Relaxed structures from a DFT study of these cases:
- a 2-atom Co cluster on Rh(111)
- a single Co adatom on Rh(111)
- a 3-atom Co cluster on Rh(111)
- a 4-atom Co cluster on Rh(111)
- a 5-atom Co cluster on Rh(111)
- a 6-atom Co cluster on Rh(111)

They can include metastable forms and reference structures, such as a clean host or a free molecule. Learned potentials proposed many of the starting structures, and made any amorphous part.

A slab (Co6Rh64, net moment 15.6 μB), relaxed in RPBE with the first 32 atoms held:
70
Lattice="10.9002 0 0 5.4501 9.4399 0 0 0 25.5347" pbc="T T F"
Rh 1.362 0.787 2.035
Rh 4.088 0.787 2.035
Rh 6.812 0.787 2.035
Rh 9.538 0.787 2.035
Rh 2.725 3.147 2.035
Rh 5.45 3.147 2.035
Rh 8.175 3.147 2.035
Rh 10.9 3.147 2.035
Rh 4.088 5.506 2.035
Rh 6.812 5.506 2.035
Rh 9.538 5.506 2.035
Rh 12.262 5.506 2.035
Rh 5.45 7.866 2.035
Rh 8.175 7.866 2.035
Rh 10.9 7.866 2.035
Rh 13.625 7.866 2.035
Rh 2.725 1.573 4.259
Rh 5.45 1.573 4.259
Rh 8.175 1.573 4.259
Rh 10.9 1.573 4.259
Rh 4.088 3.933 4.259
Rh 6.812 3.933 4.259
Rh 9.538 3.933 4.259
Rh 12.262 3.933 4.259
Rh 5.45 6.293 4.259
Rh 8.175 6.293 4.259
Rh 10.9 6.293 4.259
Rh 13.625 6.293 4.259
Rh 6.812 8.653 4.259
Rh 9.538 8.653 4.259
Rh 12.262 8.653 4.259
Rh 14.988 8.653 4.259
Rh 9.538 2.362 6.436
Rh 8.168 4.712 6.45
Rh 9.538 7.08 6.446
Rh 5.452 9.439 6.436
Rh 13.623 9.439 6.436
Rh 2.722 0.01 6.45
Rh 5.453 0.01 6.45
Rh 1.361 2.359 6.459
Rh 4.088 2.362 6.46
Rh 6.814 2.359 6.459
Rh 2.727 4.719 6.46
Rh 5.449 4.719 6.46
Rh 10.908 4.712 6.45
Rh 4.088 7.081 6.459
Rh 6.802 7.077 6.45
Rh 12.273 7.077 6.45
Rh 4.088 0.784 8.649
Rh 9.538 0.786 8.582
Rh 6.815 5.508 8.649
Rh 9.538 5.524 8.635
Rh 12.26 5.508 8.649
Rh 8.19 7.857 8.635
Rh 10.885 7.857 8.635
Rh 1.411 0.751 8.702
Rh 6.764 0.751 8.702
Rh 2.743 3.157 8.711
Rh 5.433 3.156 8.711
Rh 8.181 3.206 8.702
Rh 10.894 3.206 8.702
Rh 4.088 5.486 8.711
Rh 5.505 7.842 8.702
Rh 13.57 7.842 8.702
Co 8.325 0.087 10.631
Co 10.75 0.087 10.631
Co 7.086 2.202 10.629
Co 9.537 2.186 10.631
Co 11.989 2.201 10.63
Co 14.988 7.396 10.63

A slab (Co6Rh64, net moment 12.8 μB), relaxed in r2SCAN+rVV10 with the first 32 atoms held:
70
Lattice="10.7147 0 0 5.3573 9.2792 0 0 0 25.1" pbc="T T F"
Rh 1.339 0.774 2
Rh 4.019 0.774 2
Rh 6.696 0.774 2
Rh 9.376 0.774 2
Rh 2.679 3.093 2
Rh 5.357 3.093 2
Rh 8.036 3.093 2
Rh 10.715 3.093 2
Rh 4.019 5.412 2
Rh 6.696 5.412 2
Rh 9.376 5.412 2
Rh 12.054 5.412 2
Rh 5.357 7.732 2
Rh 8.036 7.732 2
Rh 10.715 7.732 2
Rh 13.393 7.732 2
Rh 2.679 1.546 4.187
Rh 5.357 1.546 4.187
Rh 8.036 1.546 4.187
Rh 10.715 1.546 4.187
Rh 4.019 3.866 4.187
Rh 6.696 3.866 4.187
Rh 9.376 3.866 4.187
Rh 12.054 3.866 4.187
Rh 5.357 6.186 4.187
Rh 8.036 6.186 4.187
Rh 10.715 6.186 4.187
Rh 13.393 6.186 4.187
Rh 6.696 8.506 4.187
Rh 9.376 8.506 4.187
Rh 12.054 8.506 4.187
Rh 14.733 8.506 4.187
Rh 10.714 0.005 6.336
Rh 2.682 4.639 6.345
Rh 6.701 6.957 6.335
Rh 12.055 6.962 6.345
Rh 14.731 6.958 6.338
Rh 5.362 0.001 6.354
Rh 1.34 2.316 6.351
Rh 4.021 2.323 6.354
Rh 6.7 2.321 6.355
Rh 9.37 2.315 6.352
Rh 5.358 4.643 6.351
Rh 8.029 4.638 6.352
Rh 10.715 4.64 6.361
Rh 9.373 6.962 6.351
Rh 8.029 9.275 6.358
Rh 13.396 9.278 6.351
Rh 5.375 7.743 8.431
Rh 4.029 0.779 8.518
Rh 9.371 0.826 8.547
Rh 2.672 3.084 8.516
Rh 8.041 3.096 8.519
Rh 10.72 3.102 8.515
Rh 3.976 5.367 8.533
Rh 6.74 5.382 8.547
Rh 9.386 5.413 8.515
Rh 12.039 5.404 8.513
Rh 10.703 7.731 8.516
Rh 13.332 7.719 8.532
Rh 1.373 0.8 8.57
Rh 6.681 0.786 8.575
Rh 5.361 3.074 8.575
Rh 8.076 7.748 8.569
Co 4.064 6.987 10.415
Co 5.344 4.988 10.529
Co 6.603 6.999 10.453
Co 13.687 9.095 10.528
Co 5.343 9.178 10.453
Co 5.208 7.644 12.184

A slab (Co6Rh64, net moment 14.6 μB), relaxed in RPBE with the first 32 atoms held:
70
Lattice="10.9002 0 0 5.4501 9.4399 0 0 0 25.5347" pbc="T T F"
Rh 1.362 0.787 2.035
Rh 4.088 0.787 2.035
Rh 6.812 0.787 2.035
Rh 9.538 0.787 2.035
Rh 2.725 3.147 2.035
Rh 5.45 3.147 2.035
Rh 8.175 3.147 2.035
Rh 10.9 3.147 2.035
Rh 4.088 5.506 2.035
Rh 6.812 5.506 2.035
Rh 9.538 5.506 2.035
Rh 12.262 5.506 2.035
Rh 5.45 7.866 2.035
Rh 8.175 7.866 2.035
Rh 10.9 7.866 2.035
Rh 13.625 7.866 2.035
Rh 2.725 1.573 4.259
Rh 5.45 1.573 4.259
Rh 8.175 1.573 4.259
Rh 10.9 1.573 4.259
Rh 4.088 3.933 4.259
Rh 6.812 3.933 4.259
Rh 9.538 3.933 4.259
Rh 12.262 3.933 4.259
Rh 5.45 6.293 4.259
Rh 8.175 6.293 4.259
Rh 10.9 6.293 4.259
Rh 13.625 6.293 4.259
Rh 6.812 8.653 4.259
Rh 9.538 8.653 4.259
Rh 12.262 8.653 4.259
Rh 14.988 8.653 4.259
Rh 10.899 0.004 6.438
Rh 1.365 2.353 6.45
Rh 9.53 2.353 6.449
Rh 2.731 4.72 6.446
Rh 8.165 4.717 6.449
Rh 4.088 7.08 6.444
Rh 6.815 7.077 6.438
Rh 9.534 7.085 6.449
Rh 12.266 7.085 6.446
Rh 5.457 0.004 6.457
Rh 8.177 0 6.452
Rh 4.094 2.363 6.457
Rh 6.811 2.359 6.464
Rh 5.451 4.721 6.452
Rh 10.9 4.72 6.451
Rh 8.17 9.437 6.462
Rh 2.716 3.133 8.645
Rh 8.185 3.152 8.649
Rh 10.906 3.157 8.64
Rh 9.55 5.506 8.64
Rh 12.247 5.497 8.637
Rh 5.464 7.874 8.583
Rh 10.884 7.865 8.645
Rh 1.39 0.81 8.707
Rh 4.1 0.794 8.651
Rh 6.813 0.791 8.724
Rh 9.545 0.848 8.683
Rh 5.454 3.145 8.724
Rh 4.037 5.464 8.678
Rh 6.869 5.481 8.682
Rh 13.563 7.843 8.678
Rh 8.21 7.879 8.706
Co 4.136 7.109 10.585
Co 6.677 7.089 10.633
Co 5.387 9.313 10.636
Co 5.446 5.062 10.664
Co 13.915 9.267 10.662
Co 5.349 7.798 12.358
